Relaxed structures from a DFT study of C on Si's site at the stacking fault on (110) in WSi2 (I4/mmm)

They can include metastable forms and reference structures, such as a clean host or a free molecule. Learned potentials proposed many of the starting structures, and made any amorphous part.

A guest at one site (CSi87W44, net moment 0.3 μB), relaxed in r2SCAN:
132
Lattice="9.0289 0 0 4.4602 7.8503 0 -2.2572 0 24.9182" pbc="T T T"
Si 1.118 0.644 1.166
Si 5.632 0.644 1.166
W 3.376 1.959 1.171
W 7.891 1.959 1.171
Si 5.635 3.273 1.166
Si 10.15 3.273 1.166
Si 3.348 4.569 1.166
Si 7.862 4.569 1.167
W 5.606 5.884 1.171
W 10.121 5.884 1.171
Si 7.865 7.198 1.166
Si 12.38 7.198 1.167
Si 2.267 1.307 3.44
Si 6.783 1.307 3.439
Si 4.493 2.602 3.441
Si 9.008 2.603 3.44
W 2.238 3.918 3.447
W 6.752 3.917 3.447
Si 4.497 5.232 3.439
Si 9.012 5.232 3.44
Si 6.722 6.527 3.44
Si 11.239 6.528 3.44
W 4.469 7.843 3.445
W 8.983 7.841 3.445
Si 1.124 0.636 5.717
Si 5.639 0.636 5.705
W 3.384 1.951 5.724
W 7.9 1.951 5.721
Si 5.642 3.266 5.718
Si 10.161 3.267 5.715
Si 3.354 4.559 5.714
Si 7.865 4.559 5.712
W 5.611 5.876 5.718
W 10.13 5.875 5.729
Si 7.873 7.192 5.707
Si 12.393 7.193 5.713
Si 2.282 1.304 8
Si 6.792 1.3 7.972
Si 4.492 2.589 8.006
Si 9.013 2.601 7.989
W 2.246 3.903 8.015
W 6.749 3.911 7.989
Si 4.503 5.224 7.995
Si 9.012 5.218 7.984
Si 6.721 6.521 7.967
Si 11.25 6.524 7.984
W 4.484 7.84 8.002
W 8.987 7.835 7.989
Si 5.706 0.618 10.213
W 7.886 1.958 10.217
W 5.627 5.882 10.249
W 10.133 5.877 10.225
Si 7.852 7.177 10.194
Si 1.152 0.64 10.28
Si 1.08 3.28 10.26
Si 5.621 3.27 10.256
Si 3.391 4.55 10.265
Si 7.89 4.565 10.264
Si 3.341 7.19 10.256
W 3.411 1.89 10.353
C 3.866 0.379 11.917
Si 7.909 0.652 12.463
W 5.622 1.941 12.46
W 1.055 2.007 12.465
Si 3.318 3.253 12.507
Si 7.871 3.27 12.47
Si 5.645 4.578 12.474
Si 10.143 4.586 12.472
W 3.354 5.891 12.463
W 7.883 5.964 12.461
Si 10.082 7.21 12.486
Si 5.623 7.271 12.496
W 6.752 0.011 14.706
Si -0.013 1.329 14.728
Si 4.483 1.317 14.712
Si 2.219 2.589 14.697
Si 6.721 2.626 14.711
W 4.476 3.939 14.711
W 8.988 3.947 14.724
Si 2.22 5.251 14.727
Si 6.741 5.258 14.718
Si 4.452 6.554 14.719
Si 8.949 6.567 14.716
W 2.229 0.003 14.757
Si -1.158 0.659 16.998
Si 3.358 0.661 16.999
W 1.1 1.977 16.992
W 5.615 1.972 16.983
Si 3.362 3.287 16.983
Si 7.879 3.291 16.992
Si 1.071 4.581 16.991
Si 5.587 4.584 16.995
W 3.331 5.898 16.992
W 7.853 5.897 16.996
Si 5.597 7.215 16.972
Si 10.109 7.215 16.987
W 2.249 0.009 19.267
W 6.764 0.009 19.267
Si -0.004 1.323 19.263
Si 4.509 1.323 19.264
Si 2.221 2.619 19.264
Si 6.735 2.618 19.266
W 4.481 3.933 19.265
W 8.995 3.933 19.268
Si 2.225 5.248 19.262
Si 6.74 5.249 19.264
Si 4.452 6.544 19.263
Si 8.965 6.544 19.264
Si -1.147 0.652 21.537
Si 3.367 0.652 21.536
W 1.112 1.967 21.541
W 5.626 1.967 21.541
Si 3.37 3.281 21.538
Si 7.885 3.281 21.538
Si 1.083 4.578 21.538
Si 5.597 4.578 21.536
W 3.342 5.892 21.54
W 7.856 5.892 21.541
Si 5.6 7.207 21.538
Si 10.115 7.206 21.538
W 2.258 0 23.815
W 6.772 0 23.815
Si 0.002 1.315 23.811
Si 4.516 1.315 23.811
Si 2.229 2.611 23.811
Si 6.743 2.611 23.811
W 4.488 3.925 23.815
W 9.002 3.925 23.814
Si 2.232 5.24 23.811
Si 6.746 5.24 23.812
Si 4.459 6.536 23.811
Si 8.973 6.536 23.811

A guest at one site (CSi87W44), relaxed in r2SCAN:
132
Lattice="9.0289 0 0 4.4602 7.8503 0 -2.2572 0 24.9182" pbc="T T T"
Si 1.113 0.647 1.176
Si 5.626 0.648 1.178
W 3.371 1.962 1.179
W 7.884 1.962 1.174
Si 5.628 3.275 1.182
Si 10.143 3.275 1.176
Si 3.343 4.571 1.178
Si 7.853 4.57 1.181
W 5.601 5.885 1.175
W 10.114 5.886 1.177
Si 7.858 7.2 1.176
Si 12.373 7.2 1.174
Si 8.996 2.608 3.447
Si 8.999 5.237 3.448
Si 6.712 6.533 3.447
Si 11.229 6.535 3.446
W 4.455 7.846 3.436
W 4.509 0.001 3.453
Si 2.254 1.311 3.454
Si 6.769 1.316 3.454
Si 4.484 2.61 3.472
W 2.228 3.92 3.453
W 6.738 3.921 3.459
Si 4.488 5.234 3.454
Si 1.104 0.642 5.697
Si 5.628 0.656 5.722
W 7.895 1.958 5.714
Si 10.141 3.278 5.713
Si 3.35 4.571 5.722
Si 7.854 4.571 5.713
W 5.604 5.897 5.716
W 10.117 5.887 5.726
Si 7.859 7.201 5.715
Si 12.371 7.199 5.716
W 3.37 1.963 5.764
Si 5.623 3.272 5.812
W 4.492 0.05 7.99
Si 2.13 1.239 7.975
Si 6.721 1.375 7.979
C 3.818 2.243 7.977
Si 8.991 2.618 7.982
W 2.261 3.877 7.991
W 6.812 3.966 7.996
Si 4.521 5.16 7.982
Si 8.994 5.237 7.983
Si 6.715 6.531 7.979
Si 11.217 6.536 7.978
W 4.422 7.832 7.986
Si 5.578 3.266 10.127
Si 5.665 0.658 10.235
W 3.383 1.973 10.17
W 7.898 1.962 10.248
Si 1.084 3.283 10.239
Si 3.393 4.572 10.228
Si 7.89 4.571 10.244
W 5.607 5.904 10.239
W 10.12 5.889 10.225
Si 3.312 7.204 10.231
Si 7.83 7.208 10.237
Si 1.134 0.642 10.252
Si 3.36 3.272 12.442
Si 5.631 4.554 12.427
Si 3.399 0.649 12.453
Si 7.918 0.64 12.462
W 1.133 1.959 12.462
W 5.627 1.965 12.463
Si 7.857 3.283 12.46
Si 10.152 4.57 12.46
W 3.346 5.885 12.463
W 7.865 5.891 12.465
Si 5.581 7.2 12.467
Si 10.093 7.207 12.457
W 2.259 0 14.722
W 6.775 0 14.719
Si 0.005 1.312 14.726
Si 4.521 1.313 14.721
Si 2.232 2.614 14.724
Si 6.743 2.612 14.722
W 4.49 3.926 14.72
W 9.003 3.924 14.716
Si 2.237 5.236 14.724
Si 6.746 5.237 14.719
Si 4.46 6.534 14.725
Si 8.974 6.538 14.726
Si -1.145 0.646 17
Si 3.369 0.646 17
W 1.116 1.963 16.993
W 5.631 1.961 16.993
Si 3.379 3.279 16.997
Si 7.892 3.279 16.998
Si 1.085 4.571 16.999
Si 5.599 4.571 16.997
W 3.346 5.887 16.994
W 7.861 5.886 16.992
Si 5.609 7.203 16.998
Si 10.122 7.204 16.999
W 6.772 -0.001 19.27
Si 0.003 1.314 19.272
Si 4.517 1.314 19.272
Si 2.228 2.61 19.272
Si 6.743 2.609 19.272
W 4.488 3.924 19.27
W 9.002 3.924 19.27
Si 2.233 5.239 19.272
Si 6.747 5.239 19.272
Si 4.458 6.535 19.273
Si 8.972 6.534 19.272
W 6.718 7.849 19.27
Si -1.144 0.647 21.547
Si 3.37 0.647 21.547
W 1.115 1.962 21.545
W 5.629 1.961 21.545
Si 3.374 3.276 21.547
Si 7.888 3.276 21.547
Si 1.086 4.572 21.547
Si 5.6 4.572 21.547
W 3.345 5.887 21.545
W 7.859 5.886 21.545
Si 5.603 7.201 21.547
Si 10.118 7.201 21.547
Si 0.001 1.313 23.822
Si 4.514 1.313 23.821
Si 2.228 2.609 23.822
Si 6.741 2.61 23.821
W 4.486 3.924 23.819
W 9 3.924 23.82
Si 2.23 5.238 23.821
Si 6.744 5.238 23.821
Si 4.457 6.534 23.821
Si 8.972 6.534 23.82
W 6.716 7.849 23.82
W 11.231 7.849 23.819

A guest at one site (CSi87W44), relaxed in r2SCAN:
132
Lattice="9.0289 0 0 4.4602 7.8503 0 -2.2572 0 24.9182" pbc="T T T"
Si 1.113 0.646 1.198
Si 5.627 0.646 1.176
W 3.367 1.958 1.187
W 7.887 1.957 1.181
Si 5.629 3.274 1.177
Si 10.146 3.272 1.183
Si 3.343 4.571 1.176
Si 7.86 4.573 1.175
W 5.599 5.889 1.181
W 10.115 5.885 1.168
Si 7.858 7.202 1.182
Si 12.372 7.198 1.185
Si 6.773 1.314 3.443
Si 4.488 2.61 3.443
W 2.234 3.932 3.442
Si 4.491 5.237 3.443
Si 9.001 5.236 3.446
Si 11.226 6.532 3.434
W 8.984 7.848 3.441
W 0.004 0 3.496
Si 2.253 1.309 3.52
Si 9.009 2.608 3.452
W 6.746 3.925 3.451
Si 6.72 6.542 3.451
C 0.54 0.31 5.73
Si 5.623 0.65 5.708
W 7.925 1.916 5.715
W 3.438 2 5.714
Si 10.176 3.214 5.706
Si 5.626 3.271 5.707
Si 3.344 4.566 5.708
Si 7.847 4.566 5.708
W 5.583 5.942 5.717
W 10.088 5.869 5.715
Si 12.282 7.148 5.698
Si 7.822 7.26 5.708
W 0.007 0.004 7.924
Si 2.249 1.309 7.892
Si 6.774 1.312 7.973
Si 4.487 2.613 7.974
Si 9.01 2.613 7.966
W 2.234 3.933 7.984
W 6.746 3.926 7.976
Si 4.49 5.235 7.971
Si 9.001 5.235 7.971
Si 6.723 6.544 7.966
Si 11.226 6.536 7.979
W 8.985 7.849 7.986
Si 1.143 0.65 10.209
Si 5.655 0.646 10.233
W 3.367 1.96 10.223
W 7.89 1.958 10.223
Si 1.091 3.275 10.228
Si 5.599 3.278 10.233
Si 3.371 4.569 10.232
Si 7.89 4.571 10.236
W 5.597 5.891 10.221
W 10.116 5.887 10.24
Si 3.315 7.201 10.228
Si 7.83 7.206 10.227
Si 3.394 0.646 12.459
Si 7.912 0.646 12.461
W 1.112 1.961 12.466
W 5.627 1.963 12.466
Si 3.345 3.276 12.458
Si 7.859 3.277 12.462
Si 5.625 4.573 12.463
Si 10.142 4.567 12.463
W 3.346 5.886 12.467
W 7.854 5.888 12.466
Si 5.575 7.207 12.454
Si 10.087 7.206 12.462
W 2.256 0 14.724
W 6.77 0 14.722
Si 0.001 1.312 14.729
Si 4.514 1.313 14.729
Si 2.225 2.612 14.729
Si 6.739 2.613 14.73
W 4.486 3.925 14.724
W 9.001 3.925 14.723
Si 2.231 5.238 14.729
Si 6.745 5.238 14.729
Si 4.456 6.538 14.728
Si 8.97 6.538 14.729
Si -1.149 0.645 17.004
Si 3.366 0.645 17.003
W 1.113 1.962 16.997
W 5.628 1.961 16.997
Si 3.375 3.278 17.004
Si 7.889 3.278 17.004
Si 1.081 4.571 17.004
Si 5.596 4.571 17.004
W 3.343 5.887 16.997
W 7.858 5.887 16.997
Si 5.605 7.203 17.003
Si 10.119 7.203 17.004
Si 0.001 1.314 19.277
Si 4.515 1.314 19.277
Si 2.226 2.609 19.277
Si 6.741 2.609 19.277
W 4.486 3.924 19.274
W 9 3.924 19.274
Si 2.231 5.239 19.277
Si 6.746 5.239 19.277
Si 4.456 6.534 19.277
Si 8.971 6.534 19.277
W 6.716 7.849 19.274
W 11.23 7.849 19.274
W 1.114 1.961 21.549
W 5.628 1.961 21.55
W 3.344 5.886 21.55
W 7.859 5.886 21.549
Si -1.144 0.647 21.552
Si 3.369 0.647 21.551
Si 3.372 3.275 21.551
Si 7.887 3.275 21.551
Si 1.085 4.571 21.551
Si 5.6 4.572 21.551
Si 5.603 7.201 21.551
Si 10.118 7.201 21.552
W 2.256 -0.001 23.822
Si 0 1.312 23.829
Si 4.515 1.312 23.824
Si 2.225 2.607 23.827
Si 6.744 2.608 23.825
W 4.486 3.923 23.825
W 9.002 3.922 23.822
Si 2.23 5.238 23.824
Si 6.745 5.238 23.823
Si 4.458 6.536 23.825
Si 8.973 6.534 23.824
W 11.232 7.849 23.826

A guest at one site (CSi87W44), relaxed in r2SCAN:
132
Lattice="9.0289 0 0 4.4602 7.8503 0 -2.2572 0 24.9182" pbc="T T T"
C 0.596 0.346 1.17
Si 5.627 0.651 1.167
W 7.927 1.916 1.169
W 3.428 1.994 1.169
Si 10.168 3.22 1.167
Si 5.621 3.27 1.168
Si 3.346 4.569 1.167
Si 7.849 4.567 1.167
W 5.582 5.945 1.169
W 10.089 5.87 1.169
Si 7.823 7.248 1.168
Si 12.3 7.157 1.166
W 0.007 0.003 3.383
Si 2.251 1.309 3.363
Si 6.774 1.314 3.432
Si 4.486 2.609 3.433
Si 9.008 2.61 3.426
W 2.234 3.931 3.437
W 6.745 3.924 3.429
Si 4.491 5.238 3.432
Si 9.001 5.237 3.429
Si 6.72 6.54 3.426
Si 11.227 6.532 3.436
W 8.983 7.849 3.437
Si 1.109 0.644 5.678
Si 5.624 0.644 5.699
W 3.367 1.958 5.697
W 7.887 1.957 5.702
Si 5.631 3.275 5.698
Si 10.149 3.274 5.693
Si 3.34 4.569 5.699
Si 7.857 4.571 5.701
W 5.599 5.889 5.702
W 10.115 5.885 5.712
Si 7.862 7.204 5.693
Si 12.375 7.2 5.691
Si 2.258 1.31 7.965
Si 6.773 1.31 7.97
Si 4.481 2.609 7.967
Si 9 2.61 7.969
W 2.229 3.922 7.978
W 6.743 3.922 7.974
Si 4.488 5.235 7.97
Si 9.004 5.235 7.971
Si 6.714 6.537 7.969
Si 11.229 6.536 7.97
W 4.459 7.848 7.973
W 8.973 7.849 7.978
Si 1.14 0.645 10.237
Si 5.654 0.645 10.237
W 3.371 1.961 10.233
W 7.886 1.961 10.232
Si 1.088 3.277 10.237
Si 5.602 3.277 10.237
Si 3.369 4.569 10.237
Si 7.884 4.57 10.238
W 5.602 5.886 10.232
W 10.116 5.886 10.233
Si 3.319 7.202 10.236
Si 7.832 7.202 10.237
Si 3.396 0.645 12.469
Si 7.91 0.645 12.469
W 1.112 1.961 12.474
W 5.627 1.961 12.474
Si 3.345 3.278 12.469
Si 7.859 3.277 12.469
Si 5.626 4.57 12.469
Si 10.14 4.57 12.469
W 3.343 5.886 12.473
W 7.857 5.886 12.474
Si 5.575 7.203 12.468
Si 10.089 7.203 12.469
W 2.256 -0.001 14.73
W 6.77 -0.001 14.731
Si 0.001 1.312 14.738
Si 4.515 1.312 14.737
Si 2.225 2.612 14.738
Si 6.74 2.612 14.737
W 4.485 3.924 14.731
W 9 3.925 14.73
Si 2.231 5.237 14.737
Si 6.745 5.237 14.737
Si 4.455 6.537 14.737
Si 8.97 6.537 14.737
Si -1.149 0.645 17.013
Si 3.365 0.645 17.012
W 1.113 1.961 17.004
W 5.627 1.962 17.004
Si 3.374 3.277 17.011
Si 7.889 3.278 17.011
Si 1.081 4.57 17.012
Si 5.596 4.57 17.011
W 3.343 5.886 17.004
W 7.858 5.886 17.004
Si 5.605 7.203 17.011
Si 10.12 7.203 17.012
W 2.255 -0.001 19.28
Si 0 1.313 19.288
Si 4.515 1.313 19.283
Si 2.223 2.607 19.287
Si 6.742 2.608 19.285
W 4.485 3.923 19.283
W 9.001 3.923 19.28
Si 2.23 5.239 19.283
Si 6.746 5.239 19.282
Si 4.456 6.535 19.285
Si 8.971 6.534 19.284
W 11.231 7.849 19.284
W 7.857 5.886 21.548
Si -1.146 0.646 21.574
Si 3.369 0.647 21.554
W 1.109 1.958 21.562
W 5.629 1.957 21.557
Si 3.37 3.275 21.555
Si 7.888 3.273 21.56
Si 1.085 4.571 21.555
Si 5.602 4.573 21.552
W 3.341 5.889 21.557
Si 5.6 7.203 21.56
Si 10.114 7.199 21.562
Si 4.516 1.314 23.821
Si 2.229 2.61 23.82
Si 6.75 2.61 23.827
W 4.487 3.924 23.828
W 9.005 3.931 23.819
Si 2.232 5.238 23.822
Si 6.742 5.237 23.825
Si 4.463 6.541 23.827
Si 8.97 6.534 23.816
W 6.725 7.849 23.819
W 6.777 0.003 23.873
Si -0.007 1.309 23.889

A guest at one site (CSi87W44), relaxed in r2SCAN:
132
Lattice="9.0289 0 0 4.4602 7.8503 0 -2.2572 0 24.9182" pbc="T T T"
W 3.378 1.965 1.111
Si 5.622 3.271 1.095
Si 1.111 0.646 1.166
Si 5.632 0.653 1.156
W 7.893 1.962 1.165
Si 10.145 3.277 1.161
Si 3.351 4.573 1.156
Si 7.858 4.573 1.162
W 5.605 5.893 1.165
W 10.116 5.887 1.156
Si 7.861 7.201 1.161
Si 12.371 7.199 1.158
W 4.51 0.001 3.427
Si 2.256 1.312 3.421
Si 6.771 1.316 3.423
Si 4.482 2.608 3.409
Si 8.997 2.609 3.429
W 2.229 3.92 3.427
W 6.738 3.921 3.423
Si 4.489 5.235 3.423
Si 9.001 5.237 3.428
Si 6.713 6.533 3.429
Si 11.23 6.535 3.431
W 4.458 7.848 3.437
Si 1.11 0.645 5.699
Si 5.624 0.646 5.698
W 3.372 1.961 5.703
W 7.885 1.962 5.707
Si 5.632 3.276 5.694
Si 10.147 3.276 5.699
Si 3.341 4.569 5.698
Si 7.851 4.568 5.696
W 5.602 5.885 5.707
W 10.115 5.886 5.704
Si 7.862 7.202 5.699
Si 12.377 7.202 5.7
Si 2.259 1.31 7.971
Si 6.772 1.31 7.972
Si 4.483 2.61 7.971
Si 8.997 2.61 7.972
W 2.228 3.923 7.979
W 6.742 3.922 7.979
Si 4.488 5.235 7.973
Si 9.002 5.235 7.972
Si 6.713 6.535 7.972
Si 11.228 6.535 7.973
W 4.458 7.848 7.979
W 8.973 7.847 7.979
Si 1.139 0.645 10.241
Si 5.653 0.644 10.241
W 3.371 1.961 10.236
W 7.885 1.961 10.236
Si 1.088 3.277 10.24
Si 5.602 3.277 10.24
Si 3.369 4.57 10.241
Si 7.883 4.57 10.241
W 5.601 5.886 10.236
W 10.115 5.886 10.236
Si 3.318 7.202 10.24
Si 7.832 7.202 10.24
Si 3.396 0.645 12.472
Si 7.91 0.645 12.473
W 1.112 1.961 12.477
W 5.627 1.961 12.477
Si 3.344 3.277 12.472
Si 7.859 3.277 12.472
Si 5.626 4.57 12.473
Si 10.14 4.57 12.472
W 3.342 5.886 12.477
W 7.857 5.886 12.477
Si 5.574 7.203 12.472
Si 10.089 7.202 12.472
W 6.77 -0.001 14.734
Si 0.001 1.312 14.741
Si 4.515 1.312 14.74
Si 2.225 2.612 14.742
Si 6.739 2.612 14.74
W 4.485 3.924 14.733
W 9 3.925 14.734
Si 2.23 5.237 14.74
Si 6.744 5.236 14.74
Si 4.455 6.537 14.74
Si 8.97 6.537 14.74
W 6.716 7.849 14.734
Si -1.148 0.646 17.014
Si 3.366 0.647 17.015
W 1.114 1.962 17.009
W 5.627 1.962 17.006
Si 3.373 3.277 17.019
Si 7.889 3.277 17.013
Si 1.083 4.57 17.015
Si 5.593 4.569 17.017
W 3.343 5.886 17.006
W 7.857 5.886 17.009
Si 5.604 7.203 17.013
Si 10.119 7.203 17.013
W 2.252 0.001 19.286
Si -0.002 1.312 19.291
Si 4.513 1.316 19.29
Si 2.225 2.608 19.304
Si 6.739 2.609 19.284
W 4.48 3.921 19.29
W 9.001 3.92 19.286
Si 2.232 5.236 19.29
Si 6.743 5.238 19.284
Si 4.456 6.533 19.284
Si 8.973 6.536 19.282
W 11.229 7.848 19.276
Si -1.146 0.646 21.547
W 5.636 1.962 21.548
W 3.348 5.894 21.548
Si 3.375 0.654 21.557
W 1.121 1.966 21.602
Si 3.365 3.272 21.618
Si 7.888 3.277 21.551
Si 1.093 4.574 21.557
Si 5.601 4.573 21.55
W 7.859 5.887 21.557
Si 5.604 7.201 21.551
Si 10.114 7.199 21.554
W 2.237 0.058 23.815
Si -0.072 1.271 23.816
Si 4.478 1.36 23.816
C 1.715 2.311 23.815
Si 6.741 2.614 23.815
W 9.042 3.878 23.815
W 4.542 3.956 23.815
Si 2.253 5.184 23.816
Si 6.735 5.233 23.816
Si 4.461 6.532 23.815
Si 8.963 6.53 23.815
W 11.203 7.833 23.815
